Relaxed structures from a DFT study of Hf(OiPr)4 adsorbed on TiN(111), with a full layer of NH in the places of the next N

They can include metastable forms and reference structures, such as a clean host or a free molecule. Learned potentials proposed many of the starting structures, and made any amorphous part.

A slab (C12H47HfN76O23Ti76), relaxed in r2SCAN+rVV10 with the first 76 atoms held:
235
Lattice="13.0203 0 0 -6.5102 11.2759 0 0 0 34" pbc="T T F"
O 1.713 0.198 5
O 6.853 0.791 5
O 11.992 1.385 5
O 4.112 1.978 5
O 9.251 2.572 5
O 1.371 3.165 5
O 6.51 3.759 5
O -1.371 4.352 5
O 3.769 4.946 5
O 8.909 5.539 5
O 1.028 6.133 5
O 6.168 6.726 5
O -1.713 7.319 5
O 3.426 7.913 5
O -4.454 8.506 5
O 0.685 9.1 5
O 5.825 9.693 5
O -2.056 10.287 5
O 3.084 10.88 5
Ti 3.426 0.396 5.95
Ti 8.566 0.989 5.95
Ti 0.685 1.583 5.95
Ti 5.825 2.176 5.95
Ti 10.964 2.769 5.95
Ti 3.084 3.363 5.95
Ti 8.223 3.957 5.95
Ti 0.343 4.55 5.95
Ti 5.482 5.143 5.95
Ti -2.398 5.737 5.95
Ti 2.741 6.33 5.95
Ti 7.881 6.924 5.95
Ti 0 7.517 5.95
Ti 5.14 8.111 5.95
Ti -2.741 8.704 5.95
Ti 2.398 9.298 5.95
Ti -5.482 9.891 5.95
Ti -0.343 10.485 5.95
Ti 4.797 11.078 5.95
N 0 0 7.17
N 5.14 0.594 7.17
N 10.279 1.187 7.17
N 2.398 1.78 7.17
N 7.538 2.374 7.17
N -0.343 2.967 7.17
N 4.797 3.561 7.17
N 9.937 4.154 7.17
N 2.056 4.748 7.17
N 7.195 5.341 7.17
N -0.685 5.935 7.17
N 4.454 6.528 7.17
N -3.426 7.122 7.17
N 1.713 7.715 7.17
N 6.853 8.309 7.17
N -1.028 8.902 7.17
N 4.112 9.495 7.17
N -3.769 10.089 7.17
N 1.371 10.682 7.17
Ti 1.713 0.198 8.389
Ti 6.853 0.791 8.389
Ti 11.992 1.385 8.389
Ti 4.112 1.978 8.389
Ti 9.251 2.572 8.389
Ti 1.371 3.165 8.389
Ti 6.51 3.759 8.389
Ti -1.371 4.352 8.389
Ti 3.769 4.946 8.389
Ti 8.909 5.539 8.389
Ti 1.028 6.133 8.389
Ti 6.168 6.726 8.389
Ti -1.713 7.319 8.389
Ti 3.426 7.913 8.389
Ti -4.454 8.506 8.389
Ti 0.685 9.1 8.389
Ti 5.825 9.693 8.389
Ti -2.056 10.287 8.389
Ti 3.084 10.88 8.389
N 3.432 0.397 9.61
N 8.568 0.988 9.61
N 0.689 1.583 9.606
N 5.826 2.177 9.611
N 10.965 2.77 9.607
N 3.087 3.363 9.609
N 8.224 3.958 9.61
N 0.343 4.55 9.608
N 5.483 5.143 9.611
N -2.401 5.74 9.611
N 2.742 6.33 9.61
N 7.881 6.923 9.611
N -0.002 7.518 9.611
N 5.138 8.11 9.609
N -2.74 8.705 9.611
N 2.397 9.295 9.611
N -5.482 9.893 9.609
N -0.341 10.484 9.61
N 4.798 11.077 9.607
Ti -0.004 0.011 10.832
Ti 5.151 0.593 10.839
Ti 10.287 1.185 10.829
Ti 2.408 1.781 10.826
Ti 7.539 2.376 10.825
Ti -0.342 2.961 10.829
Ti 4.797 3.561 10.833
Ti 9.937 4.158 10.828
Ti 2.062 4.745 10.827
Ti 7.198 5.337 10.833
Ti -0.686 5.934 10.826
Ti 4.458 6.529 10.833
Ti -3.428 7.131 10.841
Ti 1.71 7.709 10.836
Ti 6.852 8.307 10.825
Ti -1.025 8.905 10.83
Ti 4.11 9.493 10.829
Ti -3.765 10.093 10.829
Ti 1.372 10.681 10.832
N 1.719 0.205 12.038
N 9.255 2.575 12.039
N 1.378 3.159 12.04
N -1.376 4.355 12.039
N 1.024 6.125 12.048
N 5.816 9.695 12.039
N 3.089 10.875 12.046
N 6.862 0.793 12.054
N 11.993 1.385 12.058
N 4.114 1.979 12.056
N 6.515 3.757 12.055
N 3.77 4.943 12.055
N 8.911 5.537 12.058
N 6.167 6.727 12.051
N -1.715 7.318 12.056
N 3.425 7.913 12.054
N -4.458 8.514 12.051
N 0.686 9.099 12.056
N -2.056 10.285 12.056
Ti 0.344 4.555 13.243
Ti -5.478 9.884 13.236
Ti 3.426 0.401 13.293
Ti 8.566 0.985 13.251
Ti 0.704 1.585 13.263
Ti 5.839 2.176 13.291
Ti 10.978 2.771 13.258
Ti 3.084 3.357 13.3
Ti 8.24 3.957 13.304
Ti 5.48 5.144 13.293
Ti -2.406 5.72 13.315
Ti 2.739 6.325 13.286
Ti 7.873 6.928 13.287
Ti -0.008 7.513 13.288
Ti 5.132 8.119 13.293
Ti -2.748 8.714 13.303
Ti 2.403 9.296 13.301
Ti -0.339 10.483 13.291
Ti 4.791 11.072 13.279
N 9.938 4.148 14.344
N 2.04 4.743 14.341
N -0.681 5.919 14.349
N 6.85 8.322 14.332
N 1.38 10.69 14.35
N 12.994 0.036 14.399
N 5.146 0.593 14.355
N 10.329 1.188 14.395
N 2.397 1.778 14.364
N 7.562 2.366 14.36
N -0.35 2.924 14.393
N 4.802 3.56 14.358
N 7.192 5.344 14.353
N 4.452 6.525 14.352
N -3.43 7.127 14.355
N 1.708 7.708 14.353
N -1.028 8.901 14.359
N 4.117 9.493 14.356
N -3.786 10.095 14.353
H -6.126 10.854 15.241
H 9.828 1.284 15.28
H -0.068 3.391 15.263
H 10.093 3.826 15.312
H 6.842 8.35 15.345
H 5.124 0.596 15.37
H 2.314 1.754 15.378
H 7.576 2.371 15.376
H 4.811 3.551 15.373
H 1.997 4.756 15.355
H 7.215 5.339 15.368
H -0.673 5.899 15.364
H 4.452 6.549 15.368
H -3.435 7.113 15.371
H 1.715 7.696 15.368
H -1.025 8.899 15.374
H 4.186 9.663 15.359
H -3.865 10.147 15.366
H 1.363 10.729 15.364
Hf 12.143 1.293 16.205
H 2.509 9.452 16.543
O 10.693 2.68 16.71
H 2.838 3.714 16.777
H -2.391 5.397 16.758
O -5.946 11.235 16.945
O 0.368 2.643 17.061
H 7.475 8.505 17.139
H 5.748 8.986 17.124
O 4.43 11.217 17.085
H 8.995 0.592 17.248
H 8.517 4.092 17.216
H -0.834 4.77 17.359
C -1.893 4.892 17.592
C 2.608 9.744 17.591
C 6.667 8.976 17.712
C 3.186 11.152 17.72
H 1.995 1.69 17.843
C 10.499 3.519 17.821
C 2.358 3.796 17.755
H 1.803 4.738 17.799
C 1.42 2.616 17.987
H -3.824 10.091 18.032
C 9.005 3.652 18.093
H 3.273 9.028 18.082
H 1.624 9.679 18.063
C -5.956 10.403 18.079
H 8.557 2.674 18.279
H 3.144 3.826 18.514
H -1.991 5.52 18.482
H 6.503 8.368 18.606
H 10.983 3.084 18.71
C -4.589 10.394 18.755
H 6.318 10.775 18.798
H 8.809 4.294 18.955
H 2.188 0.101 19.142
C 9.832 0.245 19.192
H 10.279 1.232 19.301
C 0.867 2.625 19.406
H 0.196 1.776 19.553
H 0.3 3.543 19.581
H -4.572 9.685 19.587
H 8.862 0.245 19.694
H 3.969 10.794 19.69
H 1.667 2.564 20.149

A slab (C12H47HfN76O23Ti76), relaxed in r2SCAN+rVV10 with the first 76 atoms held:
235
Lattice="13.0203 0 0 -6.5102 11.2759 0 0 0 34" pbc="T T F"
O 1.713 0.198 5
O 6.853 0.791 5
O 11.992 1.385 5
O 4.112 1.978 5
O 9.251 2.572 5
O 1.371 3.165 5
O 6.51 3.759 5
O -1.371 4.352 5
O 3.769 4.946 5
O 8.909 5.539 5
O 1.028 6.133 5
O 6.168 6.726 5
O -1.713 7.319 5
O 3.426 7.913 5
O -4.454 8.506 5
O 0.685 9.1 5
O 5.825 9.693 5
O -2.056 10.287 5
O 3.084 10.88 5
Ti 3.426 0.396 5.95
Ti 8.566 0.989 5.95
Ti 0.685 1.583 5.95
Ti 5.825 2.176 5.95
Ti 10.964 2.769 5.95
Ti 3.084 3.363 5.95
Ti 8.223 3.957 5.95
Ti 0.343 4.55 5.95
Ti 5.482 5.143 5.95
Ti -2.398 5.737 5.95
Ti 2.741 6.33 5.95
Ti 7.881 6.924 5.95
Ti 0 7.517 5.95
Ti 5.14 8.111 5.95
Ti -2.741 8.704 5.95
Ti 2.398 9.298 5.95
Ti -5.482 9.891 5.95
Ti -0.343 10.485 5.95
Ti 4.797 11.078 5.95
N 0 0 7.17
N 5.14 0.594 7.17
N 10.279 1.187 7.17
N 2.398 1.78 7.17
N 7.538 2.374 7.17
N -0.343 2.967 7.17
N 4.797 3.561 7.17
N 9.937 4.154 7.17
N 2.056 4.748 7.17
N 7.195 5.341 7.17
N -0.685 5.935 7.17
N 4.454 6.528 7.17
N -3.426 7.122 7.17
N 1.713 7.715 7.17
N 6.853 8.309 7.17
N -1.028 8.902 7.17
N 4.112 9.495 7.17
N -3.769 10.089 7.17
N 1.371 10.682 7.17
Ti 1.713 0.198 8.389
Ti 6.853 0.791 8.389
Ti 11.992 1.385 8.389
Ti 4.112 1.978 8.389
Ti 9.251 2.572 8.389
Ti 1.371 3.165 8.389
Ti 6.51 3.759 8.389
Ti -1.371 4.352 8.389
Ti 3.769 4.946 8.389
Ti 8.909 5.539 8.389
Ti 1.028 6.133 8.389
Ti 6.168 6.726 8.389
Ti -1.713 7.319 8.389
Ti 3.426 7.913 8.389
Ti -4.454 8.506 8.389
Ti 0.685 9.1 8.389
Ti 5.825 9.693 8.389
Ti -2.056 10.287 8.389
Ti 3.084 10.88 8.389
N 3.426 0.395 9.611
N 8.564 0.99 9.611
N 0.684 1.582 9.609
N 5.826 2.177 9.611
N 10.963 2.767 9.611
N 3.084 3.365 9.609
N 8.225 3.956 9.61
N 0.343 4.549 9.607
N 5.488 5.145 9.61
N -2.397 5.736 9.61
N 2.744 6.331 9.606
N 7.882 6.925 9.611
N 0.001 7.518 9.607
N 5.143 8.111 9.609
N -2.741 8.706 9.61
N 2.398 9.298 9.608
N -5.481 9.891 9.611
N -0.345 10.488 9.611
N 4.798 11.078 9.61
Ti 0.004 0 10.833
Ti 5.138 0.603 10.841
Ti 10.276 1.181 10.835
Ti 2.398 1.779 10.825
Ti 7.541 2.377 10.83
Ti -0.345 2.965 10.829
Ti 4.801 3.565 10.829
Ti 9.938 4.153 10.832
Ti 2.051 4.759 10.832
Ti 7.207 5.341 10.839
Ti -0.677 5.933 10.829
Ti 4.464 6.529 10.826
Ti -3.426 7.124 10.825
Ti 1.714 7.709 10.829
Ti 6.853 8.309 10.833
Ti -1.028 8.906 10.828
Ti 4.118 9.493 10.827
Ti -3.767 10.085 10.833
Ti 1.369 10.682 10.826
N 1.362 3.167 12.039
N -1.365 4.347 12.046
N 3.775 4.953 12.038
N -1.709 7.323 12.039
N 3.434 7.907 12.04
N 0.68 9.103 12.039
N 3.08 10.873 12.048
N 1.713 0.199 12.051
N 6.85 0.79 12.056
N 11.991 1.385 12.054
N 4.107 1.986 12.051
N 9.251 2.571 12.055
N 6.51 3.757 12.056
N 8.918 5.541 12.054
N 1.028 6.133 12.058
N 6.17 6.727 12.056
N -4.449 8.505 12.055
N 5.826 9.691 12.054
N -2.054 10.285 12.058
Ti 3.088 3.356 13.235
Ti 2.4 9.303 13.243
Ti 3.419 0.4 13.287
Ti 8.558 0.985 13.288
Ti 0.678 1.591 13.294
Ti 5.818 2.186 13.302
Ti 10.968 2.767 13.301
Ti 8.227 3.954 13.291
Ti 0.336 4.544 13.279
Ti 5.481 5.149 13.293
Ti -2.399 5.733 13.25
Ti 2.759 6.333 13.263
Ti 7.894 6.924 13.291
Ti 0.014 7.519 13.258
Ti 5.14 8.105 13.299
Ti -2.724 8.705 13.304
Ti -5.484 9.892 13.293
Ti -0.35 10.468 13.315
Ti 4.794 11.072 13.286
N 2.396 1.795 14.332
N 9.945 4.162 14.35
N -1.026 8.896 14.344
N 4.096 9.491 14.342
N 1.376 10.667 14.349
N 5.136 0.599 14.355
N 10.274 1.18 14.353
N 7.538 2.373 14.359
N -0.338 2.964 14.357
N 4.78 3.567 14.352
N 2.029 4.783 14.399
N 7.202 5.341 14.355
N -0.634 5.935 14.397
N 4.453 6.526 14.364
N -3.403 7.114 14.36
N 1.706 7.672 14.392
N 6.858 8.307 14.358
N -3.773 10.092 14.353
N 6.508 11.273 14.352
H 2.437 4.323 15.241
H 2.386 1.823 15.345
H -1.143 6.032 15.278
H 1.987 8.133 15.265
H -0.871 8.572 15.311
H -0.002 0.021 15.368
H 5.13 0.585 15.371
H 10.281 1.168 15.368
H 7.541 2.371 15.374
H -0.274 3.132 15.36
H 4.7 3.617 15.366
H 9.928 4.202 15.364
H 7.18 5.344 15.37
H 4.369 6.503 15.377
H -3.389 7.12 15.377
H 6.866 8.3 15.373
H 4.055 9.504 15.356
H -3.749 10.086 15.368
H 1.385 10.648 15.364
Hf 1.17 6.034 16.205
H 11.061 2.932 16.55
O -0.272 7.431 16.707
H -0.314 10.149 16.75
H 4.892 8.44 16.774
O 2.602 4.689 16.946
H 2.986 1.953 17.145
H 1.263 2.448 17.128
O -0.039 4.692 17.09
O 2.423 7.375 17.06
H -1.982 5.353 17.246
H -2.435 8.864 17.211
H 1.24 9.511 17.35
C 11.151 3.229 17.596
C 0.182 9.642 17.584
C 2.182 2.433 17.716
C -1.285 4.635 17.722
H 4.047 6.413 17.837
C -0.458 8.274 17.817
C 4.418 8.518 17.755
H 3.867 9.463 17.808
H 4.72 3.531 18.025
C 3.477 7.341 17.985
H -1.212 2.513 18.097
H 10.163 3.171 18.06
C 2.59 3.858 18.08
C -1.951 8.421 18.089
H -2.408 7.447 18.276
H 5.208 8.541 18.509
H 0.09 10.272 18.473
H 2.013 1.829 18.612
H 0.023 7.838 18.707
C 3.96 3.839 18.751
H 1.849 4.236 18.801
H -2.141 9.066 18.95
H 4.234 4.821 19.137
C -1.151 5.008 19.194
H -0.703 5.996 19.301
C 2.926 7.348 19.405
H 3.975 3.13 19.582
H 2.251 6.501 19.55
H 2.363 8.268 19.584
H -0.506 4.282 19.695
H -2.123 5.011 19.694
H 3.726 7.281 20.146

A slab (C12H47HfN76O23Ti76), relaxed in r2SCAN+rVV10 with the first 76 atoms held:
235
Lattice="13.0203 0 0 -6.5102 11.2759 0 0 0 34" pbc="T T F"
O 1.713 0.198 5
O 6.853 0.791 5
O 11.992 1.385 5
O 4.112 1.978 5
O 9.251 2.572 5
O 1.371 3.165 5
O 6.51 3.759 5
O -1.371 4.352 5
O 3.769 4.946 5
O 8.909 5.539 5
O 1.028 6.133 5
O 6.168 6.726 5
O -1.713 7.319 5
O 3.426 7.913 5
O -4.454 8.506 5
O 0.685 9.1 5
O 5.825 9.693 5
O -2.056 10.287 5
O 3.084 10.88 5
Ti 3.426 0.396 5.95
Ti 8.566 0.989 5.95
Ti 0.685 1.583 5.95
Ti 5.825 2.176 5.95
Ti 10.964 2.769 5.95
Ti 3.084 3.363 5.95
Ti 8.223 3.957 5.95
Ti 0.343 4.55 5.95
Ti 5.482 5.143 5.95
Ti -2.398 5.737 5.95
Ti 2.741 6.33 5.95
Ti 7.881 6.924 5.95
Ti 0 7.517 5.95
Ti 5.14 8.111 5.95
Ti -2.741 8.704 5.95
Ti 2.398 9.298 5.95
Ti -5.482 9.891 5.95
Ti -0.343 10.485 5.95
Ti 4.797 11.078 5.95
N 0 0 7.17
N 5.14 0.594 7.17
N 10.279 1.187 7.17
N 2.398 1.78 7.17
N 7.538 2.374 7.17
N -0.343 2.967 7.17
N 4.797 3.561 7.17
N 9.937 4.154 7.17
N 2.056 4.748 7.17
N 7.195 5.341 7.17
N -0.685 5.935 7.17
N 4.454 6.528 7.17
N -3.426 7.122 7.17
N 1.713 7.715 7.17
N 6.853 8.309 7.17
N -1.028 8.902 7.17
N 4.112 9.495 7.17
N -3.769 10.089 7.17
N 1.371 10.682 7.17
Ti 1.713 0.198 8.389
Ti 6.853 0.791 8.389
Ti 11.992 1.385 8.389
Ti 4.112 1.978 8.389
Ti 9.251 2.572 8.389
Ti 1.371 3.165 8.389
Ti 6.51 3.759 8.389
Ti -1.371 4.352 8.389
Ti 3.769 4.946 8.389
Ti 8.909 5.539 8.389
Ti 1.028 6.133 8.389
Ti 6.168 6.726 8.389
Ti -1.713 7.319 8.389
Ti 3.426 7.913 8.389
Ti -4.454 8.506 8.389
Ti 0.685 9.1 8.389
Ti 5.825 9.693 8.389
Ti -2.056 10.287 8.389
Ti 3.084 10.88 8.389
N 3.426 0.396 9.609
N 8.565 0.989 9.609
N 0.688 1.58 9.61
N 5.821 2.18 9.613
N 10.965 2.769 9.609
N 3.084 3.363 9.61
N 8.222 3.958 9.61
N 0.342 4.548 9.607
N 5.482 5.145 9.61
N -2.398 5.737 9.607
N 2.742 6.333 9.61
N 7.883 6.924 9.612
N 0.001 7.518 9.608
N 5.146 8.111 9.612
N -2.74 8.704 9.61
N 2.401 9.299 9.608
N -5.481 9.891 9.611
N -0.343 10.486 9.607
N 4.798 11.076 9.611
Ti 0 -0.001 10.831
Ti 5.136 0.595 10.826
Ti 10.282 1.188 10.827
Ti 2.402 1.78 10.834
Ti 7.537 2.377 10.825
Ti -0.339 2.962 10.826
Ti 4.792 3.571 10.843
Ti 9.936 4.153 10.826
Ti 2.057 4.748 10.825
Ti 7.193 5.343 10.826
Ti -0.684 5.933 10.825
Ti 4.458 6.531 10.83
Ti -3.423 7.118 10.834
Ti 1.714 7.723 10.83
Ti 6.865 8.31 10.847
Ti -1.02 8.902 10.828
Ti 4.117 9.489 10.832
Ti -3.764 10.092 10.831
Ti 1.368 10.676 10.833
N 6.848 0.797 12.038
N 9.251 2.572 12.046
N 1.374 3.165 12.05
N -1.373 4.349 12.044
N 1.022 6.136 12.035
N -1.703 7.314 12.044
N -2.051 10.29 12.044
N 3.086 10.88 12.043
N 1.717 0.197 12.054
N 11.995 1.383 12.05
N 4.112 1.979 12.058
N 6.509 3.761 12.053
N 3.762 4.953 12.055
N 8.909 5.54 12.051
N 6.167 6.727 12.059
N 3.425 7.921 12.051
N -4.444 8.506 12.056
N 0.684 9.093 12.057
N 5.825 9.692 12.058
Ti 2.741 6.318 13.239
Ti -2.755 8.699 13.24
Ti 3.44 0.398 13.3
Ti 8.571 0.993 13.277
Ti 0.688 1.577 13.288
Ti 5.819 2.169 13.295
Ti 10.968 2.765 13.288
Ti 3.077 3.373 13.304
Ti 8.221 3.956 13.28
Ti 0.341 4.548 13.272
Ti 5.482 5.151 13.29
Ti -2.381 5.734 13.302
Ti 7.888 6.923 13.3
Ti -0.008 7.502 13.27
Ti 5.132 8.117 13.307
Ti 2.39 9.319 13.285
Ti -5.473 9.891 13.291
Ti -0.337 10.491 13.257
Ti 4.801 11.07 13.287
N 10.283 1.188 14.344
N 7.538 2.368 14.347
N -0.34 2.964 14.346
N 9.935 4.15 14.347
N -0.691 5.921 14.32
N 1.385 10.698 14.316
N 5.148 0.587 14.359
N 2.398 1.78 14.358
N 4.797 3.567 14.357
N 2.046 4.762 14.35
N 7.196 5.34 14.359
N 4.434 6.535 14.359
N -3.413 7.124 14.35
N 1.662 7.756 14.445
N 6.856 8.307 14.359
N -0.965 8.902 14.45
N 4.104 9.497 14.357
N -3.749 10.083 14.354
N -6.504 11.275 14.356
H 2.216 7.367 15.214
H -1.658 8.932 15.209
H -0.453 5.984 15.321
H 1.203 10.851 15.322
H 5.284 0.461 15.362
H 10.264 1.157 15.358
H 2.412 1.78 15.373
H 7.525 2.371 15.362
H -0.317 2.973 15.361
H 4.796 3.549 15.371
H 9.947 4.168 15.362
H 1.969 4.856 15.361
H 7.209 5.334 15.374
H 4.452 6.476 15.373
H -3.335 7.101 15.363
H 6.855 8.311 15.375
H 3.957 9.51 15.364
H -3.764 10.122 15.368
H 6.5 11.264 15.371
Hf 0.408 8.541 16.331
H -1.313 4.468 16.703
H 4.811 8.227 16.695
H -3.954 8.581 16.71
H 8.636 1.309 16.751
O 0.448 6.546 16.796
O 0.317 10.537 16.812
H -2.1 5.981 17.208
O 2.208 8.664 17.225
H 6.215 1.792 17.309
O -1.363 8.397 17.288
H 2.853 11.052 17.291
H 1.073 4.022 17.383
C -1.42 5.188 17.521
H 2.964 6.775 17.508
H -2.232 10.252 17.461
C 8.696 0.591 17.576
C 4.515 8.243 17.747
C -3.691 8.696 17.765
C 7.311 0.031 17.886
C -0.06 5.789 17.871
C 3.065 7.798 17.917
C -2.276 9.248 17.924
H 4.638 9.263 18.123
C 6.329 1.154 18.193
C 0.928 4.69 18.24
H -3.762 7.714 18.24
H -4.428 9.357 18.23
H 5.194 7.588 18.301
H 5.347 0.754 18.45
H 9.113 1.108 18.445
H -1.848 4.669 18.382
H 1.897 5.109 18.515
H -0.207 6.447 18.741
H 0.901 10.666 18.777
H 6.679 1.774 19.021
H 0.559 4.093 19.078
C 2.683 7.763 19.391
C -1.924 9.382 19.399
H 1.641 7.46 19.505
H -0.907 9.758 19.516
H 2.796 8.762 19.82
H -1.981 8.4 19.877
H -2.608 10.06 19.916
H 3.311 7.069 19.955

A slab (C12H47HfN76O23Ti76), relaxed in r2SCAN+rVV10 with the first 76 atoms held:
235
Lattice="13.0203 0 0 -6.5102 11.2759 0 0 0 34" pbc="T T F"
O 1.713 0.198 5
O 6.853 0.791 5
O 11.992 1.385 5
O 4.112 1.978 5
O 9.251 2.572 5
O 1.371 3.165 5
O 6.51 3.759 5
O -1.371 4.352 5
O 3.769 4.946 5
O 8.909 5.539 5
O 1.028 6.133 5
O 6.168 6.726 5
O -1.713 7.319 5
O 3.426 7.913 5
O -4.454 8.506 5
O 0.685 9.1 5
O 5.825 9.693 5
O -2.056 10.287 5
O 3.084 10.88 5
Ti 3.426 0.396 5.95
Ti 8.566 0.989 5.95
Ti 0.685 1.583 5.95
Ti 5.825 2.176 5.95
Ti 10.964 2.769 5.95
Ti 3.084 3.363 5.95
Ti 8.223 3.957 5.95
Ti 0.343 4.55 5.95
Ti 5.482 5.143 5.95
Ti -2.398 5.737 5.95
Ti 2.741 6.33 5.95
Ti 7.881 6.924 5.95
Ti 0 7.517 5.95
Ti 5.14 8.111 5.95
Ti -2.741 8.704 5.95
Ti 2.398 9.298 5.95
Ti -5.482 9.891 5.95
Ti -0.343 10.485 5.95
Ti 4.797 11.078 5.95
N 0 0 7.17
N 5.14 0.594 7.17
N 10.279 1.187 7.17
N 2.398 1.78 7.17
N 7.538 2.374 7.17
N -0.343 2.967 7.17
N 4.797 3.561 7.17
N 9.937 4.154 7.17
N 2.056 4.748 7.17
N 7.195 5.341 7.17
N -0.685 5.935 7.17
N 4.454 6.528 7.17
N -3.426 7.122 7.17
N 1.713 7.715 7.17
N 6.853 8.309 7.17
N -1.028 8.902 7.17
N 4.112 9.495 7.17
N -3.769 10.089 7.17
N 1.371 10.682 7.17
Ti 1.713 0.198 8.389
Ti 6.853 0.791 8.389
Ti 11.992 1.385 8.389
Ti 4.112 1.978 8.389
Ti 9.251 2.572 8.389
Ti 1.371 3.165 8.389
Ti 6.51 3.759 8.389
Ti -1.371 4.352 8.389
Ti 3.769 4.946 8.389
Ti 8.909 5.539 8.389
Ti 1.028 6.133 8.389
Ti 6.168 6.726 8.389
Ti -1.713 7.319 8.389
Ti 3.426 7.913 8.389
Ti -4.454 8.506 8.389
Ti 0.685 9.1 8.389
Ti 5.825 9.693 8.389
Ti -2.056 10.287 8.389
Ti 3.084 10.88 8.389
N 3.428 0.397 9.609
N 8.566 0.988 9.609
N 0.686 1.583 9.61
N 5.826 2.176 9.61
N 10.966 2.77 9.609
N 3.085 3.362 9.61
N 8.223 3.958 9.609
N 0.343 4.55 9.61
N 5.484 5.143 9.61
N -2.398 5.737 9.61
N 2.742 6.331 9.609
N 7.881 6.924 9.61
N 0 7.518 9.61
N 5.141 8.111 9.61
N -2.74 8.704 9.609
N 2.399 9.299 9.61
N -5.482 9.891 9.61
N -0.341 10.484 9.61
N 4.798 11.078 9.61
Ti 0.001 0.001 10.83
Ti 5.143 0.594 10.831
Ti 10.28 1.188 10.829
Ti 2.399 1.78 10.836
Ti 7.541 2.374 10.829
Ti -0.339 2.967 10.835
Ti 4.799 3.56 10.83
Ti 9.939 4.154 10.829
Ti 2.056 4.745 10.829
Ti 7.196 5.343 10.835
Ti -0.684 5.935 10.831
Ti 4.46 6.529 10.829
Ti -3.425 7.12 10.83
Ti 1.713 7.718 10.83
Ti 6.857 8.308 10.836
Ti -1.026 8.904 10.836
Ti 4.114 9.497 10.831
Ti -3.767 10.09 10.826
Ti 1.372 10.681 10.835
N 1.712 0.198 12.049
N 9.252 2.572 12.046
N 3.772 4.943 12.046
N 1.025 6.132 12.046
N 3.429 7.916 12.046
N -4.454 8.505 12.049
N -2.054 10.288 12.049
N 6.851 0.792 12.051
N 11.994 1.382 12.051
N 4.115 1.98 12.051
N 1.371 3.165 12.057
N 6.508 3.758 12.05
N -1.369 4.354 12.05
N 8.911 5.541 12.051
N 6.169 6.726 12.057
N -1.712 7.316 12.051
N 0.686 9.1 12.057
N 5.823 9.694 12.051
N 3.086 10.878 12.051
Ti 3.433 0.39 13.272
Ti 8.569 0.994 13.272
Ti 0.687 1.585 13.293
Ti 5.826 2.178 13.29
Ti 10.961 2.769 13.271
Ti 3.083 3.364 13.29
Ti 8.228 3.953 13.271
Ti 0.346 4.55 13.288
Ti 5.482 5.146 13.29
Ti -2.396 5.737 13.29
Ti 2.743 6.331 13.26
Ti 7.879 6.924 13.293
Ti 0.003 7.518 13.291
Ti 5.14 8.109 13.29
Ti -2.748 8.703 13.271
Ti 2.398 9.296 13.29
Ti -5.479 9.899 13.272
Ti -0.34 10.483 13.292
Ti 4.797 11.078 13.289
N 2.061 4.755 14.346
N 4.447 6.527 14.345
N 1.719 7.707 14.347
N -1.033 8.9 14.35
N 0.003 0 14.36
N 5.14 0.592 14.36
N 10.279 1.189 14.354
N 2.404 1.776 14.352
N 7.541 2.374 14.354
N -0.347 2.967 14.351
N 4.797 3.562 14.363
N 9.937 4.152 14.354
N 7.199 5.336 14.351
N -0.682 5.934 14.364
N -3.426 7.123 14.36
N 6.856 8.314 14.352
N 4.112 9.493 14.364
N -3.768 10.088 14.352
N 1.374 10.687 14.353
H 5.137 0.594 15.375
H 10.274 1.194 15.369
H 2.463 1.708 15.361
H 7.554 2.376 15.369
H -0.435 2.96 15.36
H 4.777 3.588 15.378
H 9.936 4.139 15.369
H 2.085 4.814 15.359
H 7.25 5.26 15.36
H -0.642 5.93 15.378
H 4.384 6.519 15.359
H -3.419 7.127 15.375
H 1.764 7.654 15.361
H 6.886 8.392 15.363
H -1.12 8.884 15.359
H 4.102 9.462 15.378
H -3.767 10.086 15.367
H 1.417 10.762 15.363
H -6.505 11.267 15.375
H 1.369 3.171 16.346
H 0.684 9.082 16.348
H 6.181 6.722 16.362
C 1.435 3.376 17.422
C 5.936 6.655 17.43
C 0.768 8.892 17.425
H -0.595 4.094 17.536
H 6.243 4.522 17.485
O 4.535 6.533 17.53
H -0.992 7.648 17.463
H 3.358 2.419 17.609
O 1.978 4.669 17.57
O 1.639 7.796 17.592
H 5.883 8.795 17.678
H 2.35 10.334 17.681
H -1.311 9.359 17.805
H 1.983 1.341 17.91
H -0.424 2.359 17.859
H 7.685 5.468 17.896
H 0.723 10.995 17.928
C 0.036 3.339 18.012
C 6.599 5.415 18.006
H 7.468 8.07 18.004
C -0.607 8.538 17.966
C 2.364 2.356 18.057
C 6.389 7.932 18.117
C 1.36 10.122 18.092
Hf 2.732 6.329 18.181
H -0.553 8.335 19.04
H 2.455 2.54 19.131
H 0.07 3.543 19.086
H 6.361 5.315 19.068
H 6.152 7.896 19.183
H 1.46 9.961 19.169
O 2.772 6.319 20.094
H 0.435 5.6 21.174
H 1.104 8.06 21.236
H 1.663 4.355 21.455
C 2.423 6.375 21.454
H 2.786 8.498 21.574
C 1.334 5.354 21.744
C 1.992 7.788 21.811
H 3.318 6.116 22.037
H 1.08 5.344 22.805
H 1.757 7.869 22.873

The free adsorbate (C12H28HfO4), relaxed in r2SCAN+rVV10:
45
C12H28HfO4
Hf 0.06 -0.07 0.221
C -2.238 -2.09 -2.372
C -0.901 -2.513 -1.785
C 0.18 -2.625 -2.847
O -0.504 -1.591 -0.803
H -2.59 -2.816 -3.107
H -2.135 -1.12 -2.865
H -2.988 -1.999 -1.586
H -1.021 -3.49 -1.296
H 0.312 -1.661 -3.344
H -0.087 -3.37 -3.599
H 1.13 -2.913 -2.394
C 3.698 0.38 1.546
C 2.655 -0.527 2.177
C 2.235 -0.044 3.556
O 1.529 -0.608 1.342
H 3.969 0.016 0.555
H 4.601 0.426 2.16
H 3.297 1.392 1.443
H 3.074 -1.539 2.269
H 1.47 -0.701 3.972
H 1.82 0.965 3.486
H 3.086 -0.022 4.239
C 2.157 1.967 -2.649
C 0.906 2.353 -1.876
C -0.292 2.554 -2.789
O 0.615 1.36 -0.928
H 1.983 1.038 -3.196
H 2.993 1.814 -1.965
H 2.43 2.745 -3.364
H 1.099 3.289 -1.333
H -0.497 1.632 -3.339
H -1.176 2.812 -2.205
H -0.105 3.353 -3.51
C -2.193 0.108 3.515
C -2.534 0.62 2.125
C -3.664 -0.17 1.486
O -1.394 0.56 1.308
H -1.365 0.679 3.938
H -1.895 -0.942 3.462
H -3.051 0.192 4.184
H -2.835 1.674 2.199
H -3.877 0.212 0.486
H -4.575 -0.105 2.084
H -3.379 -1.221 1.399
